Relaxed structures from a DFT study of CO adsorbed on hydroxylated bixbyite Y2O3(111), with 3.1 bridging OH per nm²

They can include metastable forms and reference structures, such as a clean host or a free molecule. Learned potentials proposed many of the starting structures, and made any amorphous part.

A slab (CH12O79Y48), relaxed in r2SCAN+rVV10 with the first 49 atoms held:
140
Lattice="14.9658 0 0 -7.4829 12.9608 0 0 0 28" pbc="T T F"
H -1.825 3.313 5.002
H 5.525 9.718 5.001
H -3.696 12.884 5
H 0.259 6.599 5.153
H -1.896 9.438 5.152
H 1.629 9.884 5.155
O -1.912 3.443 5.949
O 5.454 9.578 5.948
O -3.539 12.895 5.947
O 0.044 6.606 6.089
O -1.782 9.615 6.089
O 1.737 9.692 6.09
O 3.625 6.319 6.573
O -3.821 6.657 6.573
O 0.195 12.936 6.573
O 10.947 0.073 6.771
O 9.253 3.142 6.771
O 2.075 3.438 6.77
O 5.58 3.372 6.772
O 7.615 6.438 6.772
O 9.425 9.44 6.77
Y -1.958 5.545 7.085
Y 3.656 8.487 7.086
Y -1.699 11.879 7.085
Y 3.739 2.058 7.239
Y 7.326 2.067 7.162
Y 11.31 2.204 7.24
Y 9.509 5.306 7.162
Y 5.612 5.577 7.162
Y 7.397 8.688 7.24
Y 1.765 5.472 7.426
Y -0.001 8.637 7.362
Y -3.624 8.691 7.426
Y 1.857 11.748 7.427
Y 0.221 2.395 7.503
Y -5.519 11.567 7.505
Y 5.295 11.95 7.504
O 1.839 0.818 7.775
O 13.335 1.179 7.775
O 7.274 10.954 7.776
O 5.481 0.798 8.087
O 11.531 4.343 8.086
O -0.264 4.528 8.118
O 5.435 7.81 8.087
O 3.69 10.464 8.118
O -3.429 10.92 8.118
O -1.657 7.545 8.301
O 1.773 7.75 8.301
O -0.12 10.617 8.302
O 7.571 2.315 9.307
O 5.705 5.242 9.307
O 9.175 5.397 9.308
O 11.027 1.928 9.477
O 3.64 2.443 9.476
O 7.78 8.582 9.479
O 2.046 5.157 9.642
O -4.037 8.607 9.644
O 1.992 12.149 9.644
O 0.229 2.148 9.733
O -5.738 11.684 9.735
O 5.503 12.079 9.735
Y 2.101 0.945 10.111
Y 13.094 1.342 10.111
Y 7.251 10.664 10.113
Y 5.617 1.341 10.188
Y 10.994 4.19 10.189
Y 5.842 7.42 10.188
Y 0.006 4.321 10.323
Y -3.742 10.792 10.324
Y 3.729 10.797 10.328
Y 7.484 4.317 10.359
Y 9.13 1.216 10.484
Y 3.974 4.439 10.482
Y 1.878 7.296 10.535
Y 9.347 7.295 10.487
Y -2.102 7.687 10.536
Y 0.226 10.936 10.536
O -0.223 6.487 10.91
O 1.967 9.518 10.904
O -1.753 9.909 10.912
O 4.024 0.022 11.009
O 12.933 3.471 11.008
O 5.489 9.456 11.015
O 7.187 0.063 11.186
O 11.32 6.191 11.189
O 3.949 6.701 11.188
O 5.785 3.229 11.39
O 9.275 3.394 11.391
O 7.391 6.331 11.393
O 13.185 0.865 12.349
O 1.641 1.106 12.35
O 7.615 10.979 12.353
O 0.276 4.123 12.531
O -4.05 10.659 12.532
O 3.77 11.124 12.542
O 9.537 0.832 12.579
O 3.436 4.281 12.58
O 9.48 7.839 12.586
O 1.651 7.452 12.85
O -1.833 7.807 12.857
O 0.195 10.652 12.853
Y -0.205 6.241 13.147
Y -1.972 10.018 13.149
Y -1.759 3.157 13.215
Y 2.163 9.656 13.166
Y 5.628 9.857 13.217
Y -3.868 12.902 13.216
Y 7.481 12.959 13.288
Y 3.661 6.412 13.412
Y -3.736 6.579 13.425
Y 0.086 12.912 13.425
Y 9.358 3.053 13.542
Y 5.453 3.324 13.542
Y 7.646 6.571 13.543
Y 11.314 0.148 13.574
Y 1.952 3.08 13.573
Y 9.178 9.724 13.574
O 7.35 2.195 13.921
O -2.063 5.197 13.873
O 9.395 5.265 13.924
O 5.712 5.493 13.919
O 4.018 8.561 13.908
O -1.949 12.151 13.874
O 3.811 1.967 14.095
O 11.356 2.316 14.093
O 7.281 8.671 14.095
O -0.047 2.031 14.563
O 5.745 11.899 14.564
O -5.699 11.982 14.563
O 1.895 5.213 14.701
O -3.909 8.719 14.701
O 2.014 12.041 14.708
H -0.28 2.045 15.495
H 5.855 11.697 15.497
H -5.573 12.178 15.495
H -3.755 8.731 15.649
H 1.934 11.854 15.647
H 1.825 5.337 15.651
C 2.099 8.675 15.693
O 2.361 8.057 16.602

A slab (CH12O79Y48), relaxed in r2SCAN+rVV10 with the first 49 atoms held:
140
Lattice="14.9658 0 0 -7.4829 12.9608 0 0 0 28" pbc="T T F"
H -1.825 3.313 5.002
H 5.525 9.718 5.001
H -3.696 12.884 5
H 0.259 6.599 5.153
H -1.896 9.438 5.152
H 1.629 9.884 5.155
O -1.912 3.443 5.949
O 5.454 9.578 5.948
O -3.539 12.895 5.947
O 0.044 6.606 6.089
O -1.782 9.615 6.089
O 1.737 9.692 6.09
O 3.625 6.319 6.573
O -3.821 6.657 6.573
O 0.195 12.936 6.573
O 10.947 0.073 6.771
O 9.253 3.142 6.771
O 2.075 3.438 6.77
O 5.58 3.372 6.772
O 7.615 6.438 6.772
O 9.425 9.44 6.77
Y -1.958 5.545 7.085
Y 3.656 8.487 7.086
Y -1.699 11.879 7.085
Y 3.739 2.058 7.239
Y 7.326 2.067 7.162
Y 11.31 2.204 7.24
Y 9.509 5.306 7.162
Y 5.612 5.577 7.162
Y 7.397 8.688 7.24
Y 1.765 5.472 7.426
Y -0.001 8.637 7.362
Y -3.624 8.691 7.426
Y 1.857 11.748 7.427
Y 0.221 2.395 7.503
Y -5.519 11.567 7.505
Y 5.295 11.95 7.504
O 1.839 0.818 7.775
O 13.335 1.179 7.775
O 7.274 10.954 7.776
O 5.481 0.798 8.087
O 11.531 4.343 8.086
O -0.264 4.528 8.118
O 5.435 7.81 8.087
O 3.69 10.464 8.118
O -3.429 10.92 8.118
O -1.657 7.545 8.301
O 1.773 7.75 8.301
O -0.12 10.617 8.302
O 7.571 2.314 9.308
O 5.7 5.241 9.309
O 9.171 5.391 9.305
O 11.027 1.926 9.475
O 3.639 2.443 9.478
O 7.779 8.58 9.475
O 2.045 5.16 9.643
O -4.041 8.604 9.64
O 1.982 12.154 9.646
O 0.232 2.144 9.733
O -5.729 11.681 9.735
O 5.504 12.081 9.732
Y 2.098 0.945 10.091
Y 13.093 1.34 10.109
Y 7.252 10.663 10.111
Y 5.624 1.346 10.192
Y 10.996 4.189 10.187
Y 5.837 7.422 10.188
Y 0.009 4.322 10.321
Y -3.73 10.774 10.329
Y 3.724 10.801 10.324
Y 7.484 4.319 10.361
Y 9.132 1.218 10.483
Y 3.969 4.447 10.49
Y 1.872 7.308 10.544
Y 9.343 7.291 10.481
Y -2.103 7.669 10.525
Y 0.2 10.944 10.558
O -0.219 6.48 10.914
O 1.959 9.534 10.926
O -1.757 9.876 10.908
O 4.024 0.022 11.012
O 12.936 3.467 11.006
O 5.491 9.459 11.003
O 7.186 0.081 11.218
O 11.313 6.184 11.183
O 3.939 6.708 11.189
O 5.783 3.233 11.391
O 9.279 3.394 11.389
O 7.387 6.329 11.39
O 13.196 0.863 12.348
O 7.632 10.983 12.345
O 1.651 1.086 12.352
O 0.286 4.113 12.526
O 3.786 11.142 12.519
O 9.579 0.843 12.584
O 3.437 4.291 12.592
O 9.475 7.839 12.571
O -4.016 10.677 12.556
O -1.836 7.774 12.845
O 0.152 10.678 12.85
O 1.632 7.476 12.863
Y -1.749 3.153 13.214
Y -0.195 6.229 13.155
Y 2.164 9.694 13.173
Y -1.993 9.898 13.204
Y 5.622 9.852 13.207
Y -3.97 12.935 13.162
Y 7.471 12.947 13.296
Y 3.648 6.446 13.424
Y -3.748 6.562 13.432
Y 9.387 3.077 13.543
Y 5.463 3.332 13.54
Y 7.639 6.575 13.542
Y 0.233 12.955 13.463
Y 11.356 0.139 13.586
Y 1.955 3.099 13.582
Y 9.185 9.709 13.578
O 7.384 2.216 13.904
O -2.062 5.186 13.864
O 9.391 5.269 13.919
O 5.707 5.5 13.916
O 4.005 8.582 13.862
O -1.993 12.223 14.008
O 3.817 1.951 14.063
O 11.375 2.312 14.1
O 7.281 8.672 14.082
O -0.037 2.03 14.56
O 2.125 11.908 14.641
O 5.762 11.893 14.563
O -5.705 11.986 14.555
O 1.872 5.213 14.697
O -3.961 8.634 14.661
C -1.239 11.749 15.09
H -0.267 2.042 15.493
H -3.584 8.848 15.519
O -1.631 10.627 15.485
H 5.842 11.678 15.496
H 1.795 11.792 15.537
H -5.547 12.167 15.485
H 1.779 5.354 15.643

A slab (CH12O79Y48), relaxed in r2SCAN+rVV10 with the first 49 atoms held:
140
Lattice="14.9658 0 0 -7.4829 12.9608 0 0 0 28" pbc="T T F"
H -1.825 3.313 5.002
H 5.525 9.718 5.001
H -3.696 12.884 5
H 0.259 6.599 5.153
H -1.896 9.438 5.152
H 1.629 9.884 5.155
O -1.912 3.443 5.949
O 5.454 9.578 5.948
O -3.539 12.895 5.947
O 0.044 6.606 6.089
O -1.782 9.615 6.089
O 1.737 9.692 6.09
O 3.625 6.319 6.573
O -3.821 6.657 6.573
O 0.195 12.936 6.573
O 10.947 0.073 6.771
O 9.253 3.142 6.771
O 2.075 3.438 6.77
O 5.58 3.372 6.772
O 7.615 6.438 6.772
O 9.425 9.44 6.77
Y -1.958 5.545 7.085
Y 3.656 8.487 7.086
Y -1.699 11.879 7.085
Y 3.739 2.058 7.239
Y 7.326 2.067 7.162
Y 11.31 2.204 7.24
Y 9.509 5.306 7.162
Y 5.612 5.577 7.162
Y 7.397 8.688 7.24
Y 1.765 5.472 7.426
Y -0.001 8.637 7.362
Y -3.624 8.691 7.426
Y 1.857 11.748 7.427
Y 0.221 2.395 7.503
Y -5.519 11.567 7.505
Y 5.295 11.95 7.504
O 1.839 0.818 7.775
O 13.335 1.179 7.775
O 7.274 10.954 7.776
O 5.481 0.798 8.087
O 11.531 4.343 8.086
O -0.264 4.528 8.118
O 5.435 7.81 8.087
O 3.69 10.464 8.118
O -3.429 10.92 8.118
O -1.657 7.545 8.301
O 1.773 7.75 8.301
O -0.12 10.617 8.302
O 7.574 2.31 9.308
O 5.705 5.241 9.307
O 9.172 5.393 9.307
O 11.027 1.925 9.479
O 3.642 2.443 9.476
O 7.779 8.581 9.476
O 2.044 5.158 9.644
O -4.042 8.607 9.641
O 1.992 12.146 9.645
O 0.23 2.151 9.734
O -5.737 11.685 9.734
O 5.506 12.081 9.733
Y 2.101 0.946 10.111
Y 13.095 1.343 10.111
Y 7.253 10.663 10.111
Y 5.618 1.339 10.189
Y 10.992 4.187 10.188
Y 5.838 7.42 10.188
Y 0.007 4.325 10.329
Y -3.743 10.792 10.322
Y 3.736 10.797 10.322
Y 7.483 4.314 10.36
Y 9.131 1.211 10.489
Y 3.973 4.441 10.482
Y 1.873 7.293 10.539
Y 9.342 7.293 10.484
Y -2.11 7.684 10.53
Y 0.226 10.93 10.538
O -0.227 6.494 10.906
O 1.978 9.518 10.918
O -1.755 9.908 10.907
O 4.025 0.021 11.008
O 12.933 3.471 11.01
O 5.494 9.458 11.009
O 7.187 0.056 11.19
O 11.31 6.187 11.184
O 3.942 6.702 11.187
O 5.787 3.226 11.391
O 9.274 3.387 11.394
O 7.388 6.33 11.391
O 1.644 1.106 12.35
O 13.185 0.865 12.35
O 7.622 10.98 12.35
O 0.274 4.132 12.547
O -4.051 10.659 12.529
O 3.782 11.134 12.528
O 9.534 0.822 12.589
O 3.439 4.282 12.577
O 9.473 7.839 12.583
O -1.863 7.805 12.839
O 1.64 7.458 12.872
O 0.193 10.636 12.854
Y -1.98 10.014 13.144
Y -1.76 3.153 13.217
Y -0.242 6.252 13.157
Y 2.192 9.676 13.161
Y 5.631 9.854 13.215
Y -3.868 12.902 13.214
Y -7.481 12.959 13.287
Y 3.671 6.422 13.426
Y -3.753 6.576 13.42
Y 0.084 12.898 13.423
Y 9.355 3.047 13.545
Y 5.453 3.323 13.542
Y 7.642 6.572 13.542
Y 11.322 0.144 13.573
Y 1.96 3.085 13.574
Y 9.177 9.725 13.572
O 7.349 2.184 13.925
O -2.087 5.191 13.867
O 9.384 5.261 13.924
O 5.714 5.493 13.921
O 4.016 8.569 13.871
O -1.95 12.144 13.874
O 3.816 1.964 14.093
O 11.354 2.309 14.098
O 7.284 8.672 14.099
O -0.045 2.03 14.564
O 5.747 11.899 14.563
O -5.698 11.982 14.563
O 1.993 5.181 14.747
O -3.91 8.72 14.7
O 2.033 11.949 14.684
C 0.482 7.833 15.24
H -0.277 2.037 15.496
H 5.854 11.691 15.495
H -5.571 12.178 15.495
H -3.763 8.728 15.649
H 1.961 11.782 15.628
H 1.905 5.276 15.699
O 1.054 8.649 15.779

A slab (CH12O79Y48), relaxed in r2SCAN+rVV10 with the first 49 atoms held:
140
Lattice="14.9658 0 0 -7.4829 12.9608 0 0 0 28" pbc="T T F"
H -1.825 3.313 5.002
H 5.525 9.718 5.001
H -3.696 12.884 5
H 0.259 6.599 5.153
H -1.896 9.438 5.152
H 1.629 9.884 5.155
O -1.912 3.443 5.949
O 5.454 9.578 5.948
O -3.539 12.895 5.947
O 0.044 6.606 6.089
O -1.782 9.615 6.089
O 1.737 9.692 6.09
O 3.625 6.319 6.573
O -3.821 6.657 6.573
O 0.195 12.936 6.573
O 10.947 0.073 6.771
O 9.253 3.142 6.771
O 2.075 3.438 6.77
O 5.58 3.372 6.772
O 7.615 6.438 6.772
O 9.425 9.44 6.77
Y -1.958 5.545 7.085
Y 3.656 8.487 7.086
Y -1.699 11.879 7.085
Y 3.739 2.058 7.239
Y 7.326 2.067 7.162
Y 11.31 2.204 7.24
Y 9.509 5.306 7.162
Y 5.612 5.577 7.162
Y 7.397 8.688 7.24
Y 1.765 5.472 7.426
Y -0.001 8.637 7.362
Y -3.624 8.691 7.426
Y 1.857 11.748 7.427
Y 0.221 2.395 7.503
Y -5.519 11.567 7.505
Y 5.295 11.95 7.504
O 1.839 0.818 7.775
O 13.335 1.179 7.775
O 7.274 10.954 7.776
O 5.481 0.798 8.087
O 11.531 4.343 8.086
O -0.264 4.528 8.118
O 5.435 7.81 8.087
O 3.69 10.464 8.118
O -3.429 10.92 8.118
O -1.657 7.545 8.301
O 1.773 7.75 8.301
O -0.12 10.617 8.302
O 7.572 2.312 9.31
O 5.702 5.242 9.309
O 9.171 5.392 9.306
O 11.025 1.924 9.476
O 3.639 2.443 9.478
O 7.781 8.58 9.476
O 2.046 5.16 9.643
O -4.04 8.603 9.64
O 1.981 12.154 9.648
O 0.232 2.144 9.732
O -5.73 11.681 9.734
O 5.504 12.08 9.732
Y 2.098 0.945 10.09
Y 13.092 1.34 10.109
Y 7.251 10.662 10.11
Y 5.625 1.345 10.193
Y 10.995 4.187 10.186
Y 5.838 7.421 10.188
Y 0.01 4.322 10.32
Y -3.731 10.774 10.326
Y 3.724 10.8 10.323
Y 7.484 4.318 10.362
Y 9.129 1.216 10.491
Y 3.97 4.447 10.489
Y 1.873 7.309 10.544
Y 9.345 7.291 10.484
Y -2.1 7.668 10.524
Y 0.199 10.945 10.563
O -0.217 6.479 10.912
O 1.958 9.536 10.928
O -1.759 9.876 10.908
O 4.024 0.022 11.009
O 12.935 3.467 11.006
O 5.493 9.458 11.002
O 7.186 0.082 11.225
O 11.314 6.182 11.184
O 3.94 6.708 11.188
O 5.781 3.234 11.389
O 9.28 3.394 11.391
O 7.39 6.331 11.393
O 13.194 0.862 12.347
O 1.649 1.087 12.349
O 7.633 10.981 12.346
O 0.284 4.11 12.525
O 3.791 11.142 12.516
O 9.568 0.84 12.595
O 3.434 4.293 12.591
O 9.483 7.842 12.578
O -4.028 10.679 12.55
O -1.833 7.768 12.842
O 1.633 7.476 12.863
O 0.15 10.677 12.857
Y -1.751 3.15 13.213
Y -0.191 6.226 13.155
Y 2.166 9.697 13.176
Y -2.01 9.894 13.199
Y 5.623 9.851 13.207
Y -3.969 12.936 13.158
Y 7.471 12.948 13.294
Y 3.649 6.445 13.422
Y -3.741 6.559 13.426
Y 9.384 3.076 13.545
Y 5.465 3.329 13.54
Y 7.64 6.573 13.544
Y 0.233 12.942 13.482
Y 11.353 0.135 13.588
Y 1.954 3.1 13.581
Y 9.18 9.716 13.576
O 7.383 2.22 13.892
O -2.06 5.184 13.868
O 9.395 5.272 13.923
O 5.709 5.499 13.916
O 4.007 8.581 13.861
O -1.993 12.223 14.001
O 3.813 1.953 14.061
O 11.374 2.309 14.099
O 7.284 8.672 14.086
O -0.038 2.028 14.559
O 2.139 11.88 14.631
O 5.764 11.893 14.562
O -5.703 11.988 14.555
O 1.862 5.215 14.694
O -3.907 8.679 14.652
C -1.453 11.482 15.078
H -0.269 2.039 15.492
H 5.839 11.678 15.496
H 1.769 11.781 15.514
H -5.551 12.179 15.485
H 1.77 5.354 15.64
H -3.602 8.825 15.552
O -0.537 12.086 15.655

A slab (CH12O79Y48), relaxed in r2SCAN+rVV10 with the first 49 atoms held:
140
Lattice="14.9658 0 0 -7.4829 12.9608 0 0 0 28" pbc="T T F"
H -1.825 3.313 5.002
H 5.525 9.718 5.001
H -3.696 12.884 5
H 0.259 6.599 5.153
H -1.896 9.438 5.152
H 1.629 9.884 5.155
O -1.912 3.443 5.949
O 5.454 9.578 5.948
O -3.539 12.895 5.947
O 0.044 6.606 6.089
O -1.782 9.615 6.089
O 1.737 9.692 6.09
O 3.625 6.319 6.573
O -3.821 6.657 6.573
O 0.195 12.936 6.573
O 10.947 0.073 6.771
O 9.253 3.142 6.771
O 2.075 3.438 6.77
O 5.58 3.372 6.772
O 7.615 6.438 6.772
O 9.425 9.44 6.77
Y -1.958 5.545 7.085
Y 3.656 8.487 7.086
Y -1.699 11.879 7.085
Y 3.739 2.058 7.239
Y 7.326 2.067 7.162
Y 11.31 2.204 7.24
Y 9.509 5.306 7.162
Y 5.612 5.577 7.162
Y 7.397 8.688 7.24
Y 1.765 5.472 7.426
Y -0.001 8.637 7.362
Y -3.624 8.691 7.426
Y 1.857 11.748 7.427
Y 0.221 2.395 7.503
Y -5.519 11.567 7.505
Y 5.295 11.95 7.504
O 1.839 0.818 7.775
O 13.335 1.179 7.775
O 7.274 10.954 7.776
O 5.481 0.798 8.087
O 11.531 4.343 8.086
O -0.264 4.528 8.118
O 5.435 7.81 8.087
O 3.69 10.464 8.118
O -3.429 10.92 8.118
O -1.657 7.545 8.301
O 1.773 7.75 8.301
O -0.12 10.617 8.302
O 7.571 2.314 9.308
O 5.703 5.242 9.308
O 9.174 5.397 9.309
O 11.026 1.926 9.477
O 3.64 2.444 9.477
O 7.782 8.58 9.48
O 2.045 5.157 9.643
O -4.039 8.606 9.645
O 1.99 12.149 9.643
O 0.229 2.147 9.733
O -5.736 11.684 9.734
O 5.505 12.081 9.733
Y 2.101 0.946 10.111
Y 13.093 1.343 10.111
Y 7.253 10.663 10.111
Y 5.617 1.343 10.188
Y 10.992 4.189 10.189
Y 5.842 7.418 10.192
Y 0.004 4.321 10.323
Y -3.742 10.791 10.322
Y 3.735 10.8 10.322
Y 7.483 4.32 10.363
Y 9.129 1.215 10.486
Y 3.972 4.442 10.486
Y 1.875 7.294 10.534
Y 9.343 7.293 10.494
Y -2.103 7.685 10.536
Y 0.225 10.935 10.536
O -0.224 6.486 10.909
O 1.974 9.52 10.91
O -1.753 9.908 10.911
O 4.025 0.023 11.008
O 12.931 3.47 11.009
O 5.491 9.459 11.007
O 7.185 0.06 11.189
O 11.32 6.19 11.19
O 3.942 6.704 11.187
O 5.784 3.23 11.393
O 9.274 3.387 11.39
O 7.389 6.328 11.399
O 13.184 0.864 12.348
O 1.643 1.107 12.349
O 7.623 10.982 12.348
O 0.274 4.119 12.528
O -4.049 10.661 12.53
O 3.774 11.132 12.529
O 9.534 0.825 12.585
O 3.434 4.286 12.585
O 9.48 7.837 12.596
O 1.639 7.467 12.854
O -1.833 7.805 12.855
O 0.196 10.645 12.856
Y -0.204 6.238 13.148
Y 2.179 9.661 13.149
Y -1.975 10.015 13.148
Y -1.76 3.155 13.215
Y 5.624 9.857 13.211
Y -3.867 12.903 13.214
Y 7.483 12.958 13.286
Y 3.644 6.433 13.419
Y -3.731 6.575 13.425
Y 0.084 12.905 13.424
Y 9.359 3.047 13.541
Y 5.448 3.327 13.542
Y 11.319 0.144 13.572
Y 1.951 3.082 13.571
Y 7.664 6.57 13.571
Y 9.181 9.729 13.572
O 7.346 2.193 13.924
O -2.059 5.194 13.877
O 9.414 5.253 13.909
O 5.696 5.5 13.933
O 4.015 8.57 13.88
O -1.949 12.148 13.874
O 3.811 1.968 14.095
O 11.357 2.309 14.096
O 7.28 8.685 14.098
O -0.047 2.031 14.562
O 5.745 11.9 14.561
O -5.697 11.984 14.562
O 1.874 5.216 14.695
O -3.901 8.727 14.699
O 2.025 11.977 14.698
H -0.281 2.042 15.494
H 5.851 11.691 15.492
H -5.571 12.181 15.494
H 1.789 5.344 15.644
H -3.747 8.74 15.648
H 1.96 11.839 15.647
C 6.85 6.679 16.171
O 6.128 6.873 17.017
